Relaxed structures: amorphous Ti78Ga22 oxide

A learned potential made each cell by melting and quenching, and DFT then relaxed it at 0 K.

A cell of the glass, with its volume free (Ga8O66Ti27), relaxed in r2SCAN+rVV10:
101
Lattice="10.4672 0 0 0 10.4672 0 0 0 10.4672" pbc="T T T"
Ti 3.754 7.792 0.12
O 9.678 8.825 0.094
Ti 6.601 1.693 0.523
O 3.56 5.841 0.549
Ti 0.784 1.939 0.741
O 4.624 1.19 0.756
O 7.173 0.027 0.869
O 8.901 5.279 0.995
O 7.501 7.742 1.069
O 1.009 5.596 1.253
O 10.053 3.107 1.442
Ti 8.654 9.598 1.445
O 5.969 5.245 1.647
O 4.248 8.45 1.635
O 9.706 0.638 1.67
O 7.157 2.723 1.974
Ti 2.643 5.074 2.095
O 1.803 1.635 2.232
O 3.953 3.672 2.218
Ti 3.716 1.678 2.262
Ti 9.953 4.928 2.411
Ga 6.864 6.703 2.47
Ti 9.155 2.054 2.973
Ti 5.806 3.743 3.007
O 1.169 9.112 3.074
O 3.435 0.109 3.181
O 2.98 6.469 3.188
O 8.325 8.991 3.186
O 1.46 4.277 3.34
O 5.148 1.977 3.418
O 8.138 5.688 3.373
Ga 4.517 9.089 3.403
O 9.409 3.683 3.733
O 0.047 6.463 3.699
O 5.829 7.7 3.699
Ga 1.581 0.385 3.766
Ti 1.525 7.647 3.925
O 7.894 1.216 4.115
O 10.391 1.186 4.157
O 5.35 5.186 4.228
O 5.833 10.119 4.409
O 6.63 3.289 4.711
Ti 7.343 8.855 4.665
O 2.612 2.371 4.821
O 3.405 8.25 4.801
Ti 6.113 1.416 5.017
Ti 9.117 5.968 4.967
Ti 4.252 6.472 4.977
Ti 1.8 3.98 5.142
O 7.788 7.235 5.241
O 2.991 5.329 5.534
O 2.097 0.1 5.58
Ga 9.102 0.912 5.55
O 1.024 8.117 5.643
Ti 6.545 4.748 5.907
O 0.27 4.798 5.912
O 8.817 9.558 5.856
O 8.294 4.797 6.205
O 4.742 1.854 6.368
O 7.2 1.012 6.545
O 5.504 6.341 6.484
Ti 2.937 1.562 6.555
Ti 2.422 9.017 6.663
O 9.561 6.807 6.796
Ga 10.01 8.546 6.772
O 5.929 9.1 6.792
O 9.931 1.79 6.884
O 1.963 3.141 7.071
O 6.295 3.768 7.371
O 3.518 7.736 7.376
Ti 10.134 5.226 7.588
O 3.142 10.4 7.711
Ti 5.295 7.712 7.809
O 0.83 9.141 7.928
Ti 6.906 10.253 7.931
Ti 5.216 2.78 8.382
O 8.569 0.071 8.533
O 1.358 5.339 8.545
Ti 9.369 1.729 8.562
O 3.471 2.07 8.646
O 9.525 3.805 8.648
O 4.132 4.475 8.708
O 7.227 8.266 8.686
Ti 2.459 3.792 8.768
O 5.837 0.995 8.944
O 9.695 6.498 9.239
O 4.534 9.126 9.414
Ti 3.792 0.313 9.536
O 5.136 6.85 9.533
O 0.246 1.069 9.595
O 7.151 5.515 9.609
Ga 0.786 9.518 9.772
O 8.04 2.336 9.943
Ti 8.061 7.209 9.873
O 5.709 3.319 10.135
Ga 8.382 4.173 10.101
Ga 0.869 6.383 10.075
O 1.878 7.907 10.19
Ti 5.28 5.174 10.327
O 2.28 0.03 10.45
O 1.876 3.214 10.427

A cell of the glass, with its volume free (Ga8O66Ti27), relaxed in r2SCAN+rVV10:
101
Lattice="10.4795 0 0 0 10.4795 0 0 0 10.4795" pbc="T T T"
Ti 6.462 1.461 0.025
Ti 3.888 3.876 0.112
O 5.602 10.313 0.157
O 2.657 5.518 0.305
O 2.66 0.078 0.521
O 9.922 6.06 0.545
Ga 0.9 3.067 0.634
Ti 6.461 5.788 0.593
O 8.755 8.621 0.579
O 8.177 1.019 0.744
O 1.461 7.635 0.67
Ti 4.078 9.591 0.808
O 2.705 2.799 1.036
O 5.924 2.421 1.432
O 4.846 5.006 1.369
Ti 3.781 6.627 1.488
Ti 0.887 6.179 1.724
O 5.689 7.28 1.667
O 0.458 1.667 1.765
O 0.648 4.307 2.005
Ga 2.33 1.045 2.16
O 7.493 5.704 2.201
O 3.589 8.409 2.229
Ti 8.949 1.167 2.323
Ti 9.323 8.331 2.287
O 8.847 3.051 2.438
O 4.235 0.386 2.602
O 2.56 6.117 2.784
O 9.849 9.953 2.84
O 10.455 7.075 2.997
Ga 5.653 1.645 3.087
O 7.298 0.699 3.352
Ti 8.072 4.375 3.376
Ti 6.284 7.138 3.406
O 7.907 8.228 3.398
Ti 0.494 3.154 3.514
O 1.9 10.138 3.583
O 2.215 2.308 3.661
O 6.599 3.532 3.891
O 4.872 6.012 3.94
Ti 3.591 9.273 3.894
O 5.585 8.74 4.111
O 10.147 1.62 4.185
O 1.49 4.579 4.472
O 9.562 4.264 4.565
Ti 2.964 6.03 4.643
Ga 7.289 9.678 4.574
O 4.801 2.147 4.708
Ti 0.282 10.391 4.707
O 7.264 5.887 4.845
O 3.052 7.809 4.802
Ga 5.722 4.69 5.149
Ga 2.993 1.686 5.23
O 9.037 10.042 5.36
O 3.848 10.379 5.504
Ti 0.245 5.089 5.766
O 3.998 4.944 5.912
O 1.368 0.886 5.997
O 6.62 0.229 6.101
O 9.783 6.694 6.073
O 0.835 9.015 6.125
Ga 5.957 1.966 6.168
O 7.44 8.309 6.184
O 1.813 6.086 6.283
Ti 7.883 6.708 6.472
O 6.394 3.653 6.622
O 3.196 2.735 6.799
O 0.856 3.824 6.98
Ti 4.762 10.053 7.042
Ga 8.397 10.385 7.128
O 9.099 1.622 7.33
Ti 2.722 4.624 7.276
O 6.427 6.032 7.475
Ti 0.139 7.802 7.465
O 4.983 8.366 7.622
Ti 1.293 10.276 7.582
O 5.085 1.29 7.682
O 8.866 4.428 7.782
Ti 10.254 2.707 8.037
O 3.132 10.477 8.035
O 9.925 9.493 8.092
O 3.429 6.125 8.277
Ti 7.031 4.18 8.415
O 8.846 7.167 8.37
O 1.696 8.495 8.399
Ti 3.359 1.88 8.475
O 1.156 1.502 8.558
O 0.694 6.237 8.635
Ti 5.128 6.834 8.559
O 7.382 9.942 8.638
O 2.775 3.721 8.967
O 7.087 2.572 9.105
Ti 9.593 5.421 9.41
O 5.443 4.921 9.52
Ti 7.976 8.484 9.458
Ti 2.182 7.125 9.552
O 10.33 3.613 9.74
O 4.553 2.279 9.805
O 6.54 7.333 9.825
O 7.831 5.055 10.015
O 3.936 7.774 10.231

A cell of the glass, with its volume free (Ga8O68Ti28), relaxed in r2SCAN+rVV10:
104
Lattice="10.6702 0 0 0 10.6702 0 0 0 10.6702" pbc="T T T"
Ti 1.194 10.097 0.037
O 8.553 5.324 0.066
Ti 9.085 8.216 0.15
O 10.141 9.714 0.181
O 5.658 0.583 0.327
Ti 1.386 2.874 0.544
O 2.676 4.318 0.472
O 8.566 1.396 0.566
Ti 3.314 7.976 0.627
O 6.083 4.574 0.801
O 10.632 4.176 0.882
O 5.145 8.253 0.95
O 1.386 0.956 1.098
Ga 4.379 3.832 1.087
O 7.533 7.463 1.338
O 1.698 8.72 1.352
Ti 7.476 5.613 1.547
O 10.051 7.633 1.816
Ti 5.374 0.915 2.011
O 4.042 2.203 2.016
Ti 8.492 0.912 2.236
O 3.078 6.973 2.276
O 1.416 2.962 2.52
O 6.871 1.646 2.629
Ti 0.938 7.425 2.624
O 7.738 9.746 2.568
O 8.634 4.856 2.701
Ti 6.412 8.345 2.672
O 10.127 10.467 2.72
Ti 10.293 4.138 2.78
Ti 0.594 1.27 2.927
O 9.673 2.252 2.868
O 4.016 4.554 2.897
O 5.151 9.972 2.935
O 6.06 6.275 2.955
O 0.825 5.617 3.124
Ti 4.063 6.241 3.641
Ti 9.225 9.084 3.733
Ti 3.687 2.837 3.93
O 7.82 7.784 4.012
O 0.266 8.134 4.233
O 5.104 7.946 4.271
O 2.614 9.265 4.347
O 5.441 2.81 4.424
O 3.628 0.943 4.635
O 1.011 1.229 4.631
O 10.412 3.986 4.732
Ti 4.456 9.744 4.679
Ga 1.414 5.076 4.931
Ti 6.76 6.534 4.91
O 2.622 6.603 4.887
O 2.698 3.754 5.05
O 8.954 10.092 5.091
O 7.82 5.123 5.349
O 5.23 5.36 5.375
Ti 1.675 8.35 5.596
Ti 6.38 3.649 5.672
Ti 2.162 0.521 5.827
O 5.804 10.254 5.784
O 8.008 2.875 6.177
O 0.799 9.878 6.226
Ti 9.487 4.464 6.294
O 0.39 5.694 6.356
O 6.655 7.23 6.562
O 3.301 9.566 6.628
Ga 9.54 9.9 6.842
O 9.708 8.018 6.961
O 2.127 1.823 7.08
O 5.366 3.411 7.131
Ti 4.718 5.444 7.304
O 4.067 7.107 7.38
O 1.645 7.769 7.576
O 7.764 9.416 7.598
Ti 6.027 10.385 7.567
O 9.79 0.86 7.666
O 10.123 3.363 7.662
Ti 7.989 7.49 7.736
Ga 8.482 2.169 7.8
O 9.015 5.735 7.786
O 4.575 0.937 7.952
O 3.264 4.497 8.033
Ti 0.101 6.767 7.958
Ti 3.332 8.532 8.179
O 7.085 1.068 8.421
Ti 0.754 1.701 8.416
Ti 3.883 2.502 8.39
O 5.899 5.51 8.621
O 5.246 9.076 8.668
O 1.105 0.058 8.979
O 8.06 3.361 9.231
O 0.646 5.286 9.171
O 2.346 2.362 9.534
Ga 2.452 5.192 9.521
O 7.534 7.349 9.471
O 10.135 7.558 9.527
Ga 6.437 4.111 9.645
Ti 9.738 4.3 9.751
O 10.628 2.532 9.937
O 4.878 3.069 9.879
O 3.216 6.803 9.944
O 2.915 9.29 9.965
Ga 6.214 8.448 10.127
Ga 7.317 0.638 10.182
O 7.656 9.547 10.477

A cell of the glass, with its volume free (Ga8O68Ti28), relaxed in r2SCAN+rVV10:
104
Lattice="10.6933 0 0 0 10.6933 0 0 0 10.6933" pbc="T T T"
Ti 5.228 9.396 0.039
O 8.495 1.656 0.12
O 4.817 5.833 0.055
Ti 4.073 3.979 0.325
O 2.427 2.582 0.386
O 0.72 5.597 0.415
O 6.364 0.24 0.459
Ga 6.628 6.278 0.605
O 10.191 3.551 0.739
O 6.616 8.125 0.743
Ga 3.233 6.799 0.899
O 4.012 0.031 1.006
O 8.609 9.686 1.25
O 8.993 6.634 1.317
O 4.274 8.318 1.277
Ga 9.852 8.299 1.255
O 4.876 2.756 1.359
Ti 9.082 2.333 1.723
Ti 10.064 5.239 1.706
O 3.084 5.168 1.804
Ti 5.671 1.309 2.031
O 6.651 5.19 2.072
O 2.122 7.911 2.278
Ga 7.17 9.015 2.301
Ti 3.213 9.44 2.437
O 1.854 0.044 2.457
O 10.105 1.13 2.505
O 7.271 2.327 2.486
O 1.767 3.085 2.844
O 9.137 4.022 2.896
O 10.482 8.776 2.899
O 6.107 10.303 3.003
O 0.436 5.8 3.097
Ga 2.628 1.566 3.284
Ti 7.211 4.15 3.354
Ti 2.149 4.699 3.421
O 4.442 1.382 3.471
Ti 0.165 10.473 3.607
O 7.605 8.07 3.737
Ti 1.128 7.56 3.95
O 3.813 9.594 4.137
O 7.95 5.608 4.544
O 2.527 6.529 4.488
O 5.877 3.918 4.598
O 3.369 4.218 4.693
O 9.459 0.009 4.755
O 1.529 1.052 4.774
O 1.267 9.194 4.793
Ti 5.43 10.644 4.856
O 6.751 1.217 5.043
O 0.617 4.071 5.039
Ti 9.79 5.128 5.021
Ti 7.043 7.156 5.128
O 5.306 6.646 5.162
O 10.451 6.964 5.245
O 8.349 3.184 5.371
Ti 8.52 1.267 5.637
Ti 3.856 5.674 5.658
Ga 0.961 2.45 5.839
O 6.343 9.468 5.972
Ti 2.506 10.105 5.983
O 4.018 0.676 6.098
Ti 6.667 3.476 6.149
O 10.147 1.902 6.698
O 9.513 5.325 6.743
O 7.946 7.57 6.709
O 3.318 8.706 6.719
O 2.569 6.132 7.024
O 2.286 2.829 7.053
Ti 9.927 7.392 7.059
O 5.915 2.261 7.241
O 4.31 4.321 7.224
O 8.1 0.614 7.297
O 6.873 4.927 7.304
O 1.374 10.492 7.321
Ti 4.128 2.078 7.41
O 9.583 9.16 7.394
Ti 7.667 9.446 7.372
Ti 2.321 4.534 7.842
O 0.932 7.864 8.021
O 4.838 6.765 8.127
Ti 3.392 7.768 8.281
Ga 8.487 5.113 8.374
Ti 9.601 1.846 8.476
O 8.684 3.313 8.654
O 0.685 4.867 8.67
Ti 5.552 5.148 8.722
O 9.519 6.643 8.792
Ti 0.498 9.699 8.793
O 3.851 1.287 8.921
O 7.153 9.524 9.106
O 0.508 2.296 9.242
O 9.685 0.049 9.349
O 4.289 9.096 9.294
O 5.231 3.623 9.645
O 2.826 4.381 9.588
Ti 0.583 6.713 9.596
O 7.182 5.631 9.67
O 2.478 7.116 9.887
O 1.659 10.32 9.967
Ti 1.053 3.643 10.286
Ga 2.867 0.892 10.426
O 0.014 8.325 10.371
Ti 8.1 10.609 10.418

A cell of the glass, with its volume free (Ga8O68Ti28), relaxed in r2SCAN+rVV10:
104
Lattice="10.8575 0 0 0 10.8575 0 0 0 10.8575" pbc="T T T"
O 3.001 10.695 0.035
O 3.316 5.911 0.185
O 10.358 9.01 0.228
O 9.011 6.642 0.309
Ti 1.477 9.343 0.398
Ti 2.007 4.109 0.519
O 6.387 5.503 0.531
Ti 4.238 1.441 0.689
Ti 7.473 1.455 0.704
O 0.613 2.878 0.68
Ga 8.151 4.9 0.733
O 1.236 7.401 0.863
O 5.252 10.471 0.937
O 8.506 3.021 0.99
O 5.84 2.149 1.135
O 3.658 8.368 1.422
Ti 10.264 7.391 1.481
O 7.768 0.123 1.91
Ti 3.08 6.694 1.995
O 6.625 8.17 2.038
O 1.271 9.966 2.01
O 3.255 1.793 2.189
O 2.059 4.891 2.247
Ga 6.329 6.392 2.242
Ti 6.361 9.892 2.311
O 10.506 5.862 2.477
O 7.836 5.351 2.655
O 4.595 6.167 2.728
O 9.409 8.294 2.795
O 2.015 7.028 3.623
Ti 0.962 5.361 3.745
O 0.937 1.224 3.815
Ti 2.581 2.142 3.81
Ga 1.268 10.204 3.771
O 5.903 10.384 3.995
O 10.153 3.985 4.071
Ti 8.918 5.452 4.258
O 1.85 3.665 4.546
O 2.828 9.534 4.545
Ga 10.405 2.23 4.578
Ti 9.431 8.459 4.605
O 10.278 6.627 4.812
O 10.811 9.521 4.76
O 6.572 2.066 4.945
O 7.643 6.922 4.865
O 3.515 1.292 5.013
Ti 6.949 0.362 5.282
O 9.041 1.282 5.345
Ti 2.787 7.702 5.316
O 8.2 9.677 5.314
O 3.829 6.247 5.558
O 1.326 5.607 5.706
Ti 3.789 10.521 5.92
O 8.506 4.931 6.015
O 5.949 4.817 6.192
O 0.209 2.417 6.341
Ga 6.5 3.111 6.415
Ti 1.364 3.887 6.487
Ti 7.207 6.305 6.529
O 1.467 7.997 6.502
O 4.132 8.617 6.47
O 5.511 10.793 6.531
O 9.601 8.037 6.682
Ti 0.191 6.802 6.822
O 3.087 3.82 7.095
Ti 4.232 5.4 7.091
Ti 9.395 1.515 7.198
O 7.008 8.401 7.225
Ti 8.56 9.476 7.228
O 7.662 0.418 7.278
O 8.079 2.952 7.437
O 2.784 10.792 7.356
O 10.854 4.865 7.501
O 5.365 2.32 7.643
O 5.573 6.608 7.624
Ti 5.324 8.42 7.895
O 9.96 10.721 7.873
Ti 9.176 4.332 8.073
O 8.315 6.077 8.211
O 2.869 6.299 8.22
Ti 5.932 0.727 8.43
O 10.12 2.559 8.68
O 2.059 2.17 8.797
Ga 3.843 3.015 8.824
O 0.158 7.165 8.786
O 4.836 4.586 8.895
O 5.178 9.921 9.017
Ti 2.479 0.51 9.066
O 8.675 8.971 9.139
Ga 9.222 7.211 9.408
O 4.35 1.295 9.535
Ti 1.897 6.681 9.644
O 0.879 10.56 9.749
O 7.052 1.065 9.805
O 5.191 7.672 9.846
Ti 9.932 10.293 9.836
O 2.649 8.483 9.875
O 9.086 4.376 9.952
O 1.162 5.01 10.092
Ga 5.013 5.833 10.207
Ti 10 2.722 10.54
Ti 4.305 9.107 10.739
O 9.433 0.928 10.753
O 3.46 3.148 10.835

A cell of the glass, with its volume free (Ga8O68Ti28), relaxed in r2SCAN+rVV10:
104
Lattice="10.6449 0 0 0 10.6449 0 0 0 10.6449" pbc="T T T"
Ti 8.658 0.742 0.252
Ga 0.393 5.201 0.624
O 9.879 10.111 0.581
O 0.717 3.23 0.852
Ga 8.221 3.59 0.87
Ti 5.461 5.728 0.851
O 4.054 7.13 0.882
O 6.461 4.221 1.123
Ti 10.168 8.437 1.235
O 2.528 10.166 1.371
O 9.884 6.481 1.479
Ti 6.677 8.916 1.531
O 4.74 2.272 1.59
O 6.763 6.882 1.588
O 7.416 0.071 1.707
O 9.094 2.024 1.652
O 1.757 5.931 1.686
O 8.496 8.426 2.058
O 4.509 5.136 2.403
Ti 0.11 2.767 2.506
O 8.96 4.433 2.507
Ti 3.092 6.437 2.629
Ti 8.395 6.445 2.567
Ti 5.229 3.41 2.85
O 0.467 8.823 2.778
O 5.532 9.15 2.849
O 0.954 1.207 3.044
Ti 1.993 10.042 3.013
Ti 7.974 0.994 3.276
O 6.982 2.713 3.263
O 2.919 8.247 3.333
O 0.805 3.988 3.652
O 7.202 5.502 3.767
O 9.292 10.576 4.012
O 3.426 0.008 4.055
O 4 3.1 4.084
O 9.222 7.153 4.122
O 9.394 2.341 4.189
Ti 8.158 3.902 4.245
O 2.859 5.569 4.278
Ti 4.469 8.783 4.272
Ga 9.962 8.904 4.303
O 6.773 0.535 4.542
O 5.143 7.111 4.484
Ti 0.191 1.246 4.947
Ga 3.39 1.616 4.943
O 0.991 10.144 5.017
Ti 1.79 4.497 5.129
O 1.701 2.296 5.442
Ti 6.215 5.952 5.384
O 6.624 4.001 5.515
O 9.25 4.703 5.545
O 0.864 6.123 5.737
O 5.111 9.642 5.822
Ti 9.634 6.417 5.889
O 10.077 8.452 6.112
O 3.261 8.005 6.202
Ti 6.352 0.423 6.285
O 4.683 1.689 6.283
O 7.559 6.777 6.308
O 10.261 0.827 6.653
Ti 0.735 9.752 6.922
O 2.629 4.883 6.961
Ti 2.253 6.771 7.013
O 7.54 1.854 7.127
O 5.438 5.639 7.064
O 7.625 10.019 7.088
O 2.592 10.585 7.237
Ga 6.622 3.481 7.276
Ti 3.991 9.379 7.353
O 9.881 6.241 7.813
O 1.18 8.107 7.787
O 5.257 0.047 8.031
Ti 8.863 0.736 7.979
O 10.607 3.318 7.961
Ti 4.035 1.679 8.06
Ti 6.708 6.464 8.11
O 5.417 8.112 8.092
O 7.6 4.72 8.264
O 10.09 9.806 8.337
O 5.266 2.997 8.439
O 2.588 2.797 8.496
Ga 9.432 4.574 8.524
O 3.221 6.572 8.738
Ti 9.918 7.962 8.652
O 8.018 7.837 8.836
Ga 6.727 9.333 8.771
Ti 3.028 4.633 8.918
O 3.373 9.224 9.353
O 9.557 1.68 9.485
Ti 0.786 2.645 9.475
O 7.792 10.643 9.467
O 1.364 0.974 9.74
O 1.406 4.767 9.678
O 5.811 6.328 9.763
Ti 4.345 7.729 9.816
O 4.226 1.275 9.959
O 0.063 7.725 10.204
Ga 2.828 0.088 10.337
O 4.242 4.341 10.347
O 9.391 4.549 10.388
O 7.151 2.299 10.511
O 5.887 8.962 10.531
Ti 5.363 2.718 10.553
